Relaxed structures from a DFT study of Ga on Cd's site at the I2 stacking fault on (0001) in CdS (P63mc)

They can include metastable forms and reference structures, such as a clean host or a free molecule. Learned potentials proposed many of the starting structures, and made any amorphous part.

A guest at one site (Cd95GaS96, charge +1), relaxed in r2SCAN:
192
Lattice="12.4917 -7.2121 0 0 14.4242 0 -2.082 -1.202 27.0713" pbc="T T T"
Cd 10.451 -3.608 0.008
Ga -0.001 0 0.001
Cd 4.14 -0.035 0.008
Cd 2.04 3.604 0.008
Cd 10.391 3.644 0.008
Cd 8.351 7.177 0.008
Cd 2.1 10.856 0.008
S -0.001 0 2.319
S 6.249 -3.608 2.537
S 10.417 -3.604 2.539
S 4.161 -0.007 2.539
S 8.327 0 2.525
S 2.074 3.608 2.539
S 6.242 3.604 2.538
S 10.404 3.612 2.539
S 0 7.216 2.538
S 4.164 7.212 2.525
S 8.33 7.205 2.539
S 2.087 10.824 2.539
Cd 10.4 -6.004 3.344
Cd 2.091 1.208 3.343
Cd 0 12.01 3.344
Cd 4.176 -2.411 3.396
Cd 8.324 -2.398 3.382
Cd 6.252 1.202 3.382
Cd 10.406 1.197 3.382
Cd 0 4.822 3.397
Cd 4.167 4.814 3.382
Cd 8.315 4.801 3.397
Cd 2.085 8.409 3.382
Cd 6.239 8.415 3.382
S 10.429 -6.02 5.878
S 4.164 -2.404 5.929
S 8.33 -2.405 5.921
S 2.062 1.192 5.877
S 6.243 1.201 5.921
S 10.41 1.205 5.921
S 0 4.81 5.929
S 4.161 4.807 5.921
S 8.327 4.808 5.929
S 2.082 8.418 5.921
S 6.248 8.413 5.921
S 0 12.043 5.878
Cd 6.249 -3.607 6.771
Cd 10.409 -3.617 6.755
Cd 0 0.001 6.786
Cd 4.153 0.006 6.755
Cd 8.327 0.001 6.77
Cd 2.081 3.595 6.755
Cd 6.242 3.605 6.77
Cd 10.419 3.612 6.754
Cd 0 7.217 6.771
Cd 4.164 7.213 6.77
Cd 8.337 7.219 6.755
Cd 2.072 10.825 6.755
S 6.246 -3.605 9.312
S 10.41 -3.611 9.298
S 0.001 0.001 9.315
S 4.158 0.004 9.298
S 8.328 0.002 9.311
S 2.082 3.601 9.298
S 6.246 3.607 9.312
S 10.416 3.609 9.298
S 0.001 7.213 9.312
S 4.165 7.212 9.311
S 8.333 7.217 9.298
S 2.077 10.822 9.298
Cd 4.161 -2.401 10.141
Cd 8.331 -2.404 10.146
Cd 6.242 1.201 10.146
Cd 10.41 1.206 10.148
Cd 0 4.805 10.14
Cd 4.161 4.806 10.147
Cd 8.332 4.812 10.139
Cd 2.083 8.419 10.146
Cd 6.249 8.414 10.148
Cd 10.407 -6.007 10.155
Cd 2.085 1.205 10.158
Cd 0 12.018 10.155
S 10.41 -6.009 12.7
S 4.165 -2.404 12.69
S 8.331 -2.402 12.695
S 2.083 1.203 12.702
S 6.243 1.201 12.695
S 10.41 1.204 12.696
S 0 4.81 12.69
S 4.161 4.807 12.695
S 8.329 4.809 12.688
S 2.085 8.417 12.695
S 6.247 8.414 12.696
S 0 12.021 12.7
Cd 8.328 -4.805 13.533
Cd 2.086 -1.204 13.533
Cd 6.246 -1.203 13.532
Cd 10.412 -1.2 13.536
Cd 0 2.409 13.534
Cd 4.165 2.406 13.541
Cd 8.325 2.406 13.528
Cd 2.081 6.012 13.532
Cd 6.245 6.008 13.528
Cd 10.408 6.01 13.535
Cd 0.002 9.615 13.533
Cd 4.166 9.618 13.536
S 8.33 -4.804 16.086
S 2.085 -1.204 16.086
S 6.246 -1.201 16.086
S 10.411 -1.202 16.091
S -0.001 2.409 16.086
S 4.166 2.406 16.095
S 8.325 2.405 16.082
S 2.082 6.012 16.086
S 6.245 6.008 16.082
S 10.41 6.011 16.088
S 0.004 9.617 16.086
S 4.164 9.618 16.091
Cd 6.248 -3.604 16.921
Cd 10.41 -3.606 16.928
Cd 0.005 0.003 16.908
Cd 4.165 -0.001 16.922
Cd 8.327 0.003 16.919
Cd 2.081 3.608 16.921
Cd 6.249 3.608 16.927
Cd 10.41 3.602 16.908
Cd 0.002 7.214 16.921
Cd 4.166 7.211 16.919
Cd 8.323 7.215 16.908
Cd 2.082 10.819 16.927
S 6.251 -3.606 19.479
S 10.409 -3.61 19.487
S 0.005 0.004 19.467
S 4.16 -0.005 19.48
S 8.324 0.006 19.477
S 2.075 3.606 19.48
S 6.249 3.609 19.487
S 10.409 3.599 19.467
S 0.002 7.218 19.479
S 4.167 7.207 19.477
S 8.321 7.216 19.466
S 2.078 10.821 19.487
Cd 10.409 6.01 20.245
Cd 8.327 -4.813 20.31
Cd 2.077 -1.199 20.311
Cd 6.246 -1.201 20.3
Cd 10.409 -1.198 20.288
Cd 0 2.399 20.311
Cd 4.161 2.403 20.288
Cd 8.332 2.407 20.311
Cd 2.082 6.011 20.3
Cd 6.25 6.014 20.311
Cd -0.006 9.619 20.311
Cd 4.166 9.614 20.288
S 10.409 -1.2 22.848
S 4.162 2.403 22.848
S 10.409 6.01 22.814
S 4.165 9.615 22.848
S 8.326 -4.829 22.878
S 2.064 -1.19 22.878
S 6.246 -1.202 22.862
S 0.001 2.383 22.878
S 8.346 2.413 22.878
S 2.082 6.01 22.862
S 6.263 6.022 22.878
S -0.019 9.626 22.878
Cd 6.242 -3.607 23.679
Cd 10.409 -3.601 23.657
Cd -0.032 -0.018 23.682
Cd 4.164 0.003 23.679
Cd 8.33 -0.002 23.68
Cd 2.085 3.605 23.679
Cd 6.241 3.604 23.657
Cd 10.409 3.642 23.682
Cd -0.003 7.21 23.679
Cd 4.163 7.216 23.68
Cd 8.359 7.194 23.682
Cd 2.085 10.816 23.657
S 6.279 -3.633 26.236
S 10.409 -3.59 26.214
S 4.123 -0.015 26.236
S 8.335 0.043 26.236
S 2.048 3.579 26.236
S 6.232 3.598 26.214
S 4.205 7.197 26.236
S -0.007 7.255 26.236
S 2.095 10.81 26.214
S -0.187 -0.108 26.305
S 10.409 3.822 26.305
S 8.514 7.105 26.305
Cd 6.245 -1.202 27.049
Cd 2.082 6.01 27.049
Cd 4.179 -4.816 27.068
Cd 4.149 2.396 27.068
Cd -2.082 6.028 27.068
